Relaxed point defects in Tl3AgI4 (Pmmn)

Each is one defect in a periodic cell, named by the atoms that it adds and removes. Nearby atoms may have rearranged, and its site needn't be the most stable one. Unless it was free, the lattice is the bulk crystal's, which may come from another functional.

One interstitial H atom (Ag6HI24Tl18, charge +1), loosely relaxed in r2SCAN+rVV10:
49
Lattice="0 0 -10.1818 0 -12.1355 0 -14.2351 0 0" pbc="T T T"
Tl -13.036 -9.077 -9.538
Tl -8.288 -9.085 -9.479
Tl -3.564 -9.089 -9.514
I -5.901 -11.579 -8.364
I -5.903 -6.594 -8.359
I -13.409 -3.033 -8.386
I -8.427 -3.025 -8.428
I -3.068 -3.024 -8.39
I -10.735 -11.562 -8.328
I -1.152 -11.513 -8.314
I -1.153 -6.674 -8.297
I -10.732 -6.602 -8.321
H -1.002 -3.026 -8.305
Ag -10.684 -9.082 -6.98
Ag -5.888 -9.087 -7.013
Ag -1.117 -9.099 -6.872
Tl -3.524 -5.477 -6.263
Tl -8.306 -5.443 -6.305
Tl -8.306 -0.598 -6.325
Tl -3.523 -0.564 -6.279
Tl -13.057 -5.551 -6.162
Tl -13.05 -0.498 -6.185
I -8.277 -9.093 -5.369
I -3.559 -9.108 -5.295
I -12.992 -9.106 -5.218
I -5.917 -3.022 -5.059
I -10.675 -3.025 -4.936
I -1.188 -3.032 -4.779
Tl -5.957 -11.467 -3.854
Tl -5.944 -6.745 -3.882
Tl -10.568 -11.484 -3.799
Tl -1.207 -11.483 -3.789
Tl -10.589 -6.732 -3.832
Tl -1.218 -6.744 -3.813
Ag -8.234 -3.015 -3.349
Ag -3.73 -3.041 -3.259
Ag -12.961 -3.043 -3.239
I -13.008 -5.518 -1.854
I -3.615 -5.478 -1.843
I -8.235 -5.399 -1.837
I -8.231 -0.67 -1.783
I -12.992 -0.576 -1.84
I -3.614 -0.606 -1.838
I -10.586 -9.098 -1.69
I -5.961 -9.096 -1.71
I -1.202 -9.104 -1.688
Tl -1.215 -3.042 -1.119
Tl -10.603 -3.059 -0.762
Tl -5.912 -3.056 -0.444

One interstitial H atom (Ag6HI24Tl18, charge -1), relaxed in r2SCAN+rVV10:
49
Lattice="0 0 -10.1818 0 -12.1355 0 -14.2351 0 0" pbc="T T T"
Tl -13.073 -9.237 -9.498
Tl -3.557 -9.225 -9.524
Tl -8.314 -9.064 -9.493
I -1.195 -11.885 -9.135
I -3.541 -3.114 -8.455
I -5.926 -6.622 -8.353
I -13.101 -3.111 -8.446
I -8.304 -3.018 -8.424
I -10.651 -11.558 -8.338
I -5.985 -11.548 -8.328
I -10.717 -6.621 -8.341
I -1.202 -6.966 -8.067
Ag -10.663 -9.087 -6.984
Ag -5.949 -9.076 -6.979
Ag -1.173 -9.428 -6.788
Tl -13.393 -0.376 -6.504
Tl -3.214 -0.368 -6.536
Tl -8.313 -5.398 -6.29
Tl -3.629 -5.402 -6.258
Tl -8.32 -0.651 -6.291
Tl -13.003 -5.398 -6.24
H -1.168 -11.026 -6.102
I -8.309 -9.024 -5.301
I -12.858 -9.037 -5.129
I -3.748 -9.033 -5.141
I -10.679 -2.996 -4.911
I -5.966 -2.994 -4.922
I -1.211 -2.926 -4.923
Tl -1.194 -6.697 -3.977
Tl -6.028 -11.453 -3.939
Tl -10.587 -11.449 -3.916
Tl -10.668 -6.698 -3.812
Tl -5.953 -6.708 -3.821
Tl -1.195 -11.449 -3.666
Ag -13.093 -2.985 -3.282
Ag -3.58 -2.998 -3.278
Ag -8.324 -3.056 -3.235
I -13.103 -5.427 -1.882
I -3.515 -5.444 -1.892
I -3.81 -0.583 -1.863
I -8.297 -5.478 -1.775
I -12.803 -0.583 -1.849
I -8.307 -0.623 -1.796
I -10.639 -9.09 -1.677
I -5.978 -9.099 -1.688
I -1.186 -8.891 -1.692
Tl -10.687 -3.104 -0.607
Tl -5.931 -3.097 -0.622
Tl -1.206 -2.802 -0.625

One interstitial H atom (Ag6HI24Tl18, atomic moments summing to 0.7 μB), loosely relaxed in r2SCAN+rVV10:
49
Lattice="0 0 -10.1818 0 -12.1355 0 -14.2351 0 0" pbc="T T T"
Tl -12.989 -9.094 -9.586
Tl -3.641 -9.079 -9.616
Tl -8.315 -9.063 -9.521
I -1.209 -11.605 -8.774
I -13.102 -3.09 -8.461
I -3.53 -3.092 -8.461
I -10.682 -11.547 -8.377
I -5.959 -11.54 -8.375
I -10.684 -6.596 -8.354
I -5.955 -6.611 -8.363
I -8.312 -3.012 -8.432
I -1.196 -6.977 -8.114
Ag -10.631 -9.079 -7.011
Ag -5.945 -9.08 -6.993
Ag -1.178 -9.514 -6.785
Tl -3.436 -0.549 -6.466
Tl -13.196 -0.56 -6.448
Tl -13.024 -5.405 -6.274
Tl -8.314 -5.385 -6.29
Tl -3.604 -5.421 -6.292
Tl -8.319 -0.614 -6.335
H -1.163 -10.989 -5.781
I -12.928 -9.068 -5.268
I -8.301 -9.065 -5.317
I -3.66 -9.068 -5.254
I -10.716 -2.975 -4.906
I -5.93 -2.976 -4.919
I -1.215 -2.954 -4.861
Tl -1.192 -6.677 -3.96
Tl -10.65 -11.488 -3.883
Tl -5.965 -11.497 -3.907
Tl -10.682 -6.674 -3.869
Tl -5.945 -6.685 -3.875
Tl -1.198 -11.53 -3.614
Ag -8.323 -3.024 -3.271
Ag -13.071 -2.98 -3.228
Ag -3.604 -2.991 -3.216
I -13.086 -5.452 -1.865
I -3.538 -5.468 -1.868
I -10.622 -9.071 -1.762
I -6.013 -9.089 -1.77
I -1.176 -8.963 -1.75
I -8.302 -5.461 -1.846
I -12.918 -0.565 -1.768
I -8.298 -0.604 -1.82
I -3.705 -0.566 -1.771
Tl -1.198 -2.955 -0.664
Tl -10.664 -3.078 -0.627
Tl -5.955 -3.079 -0.626
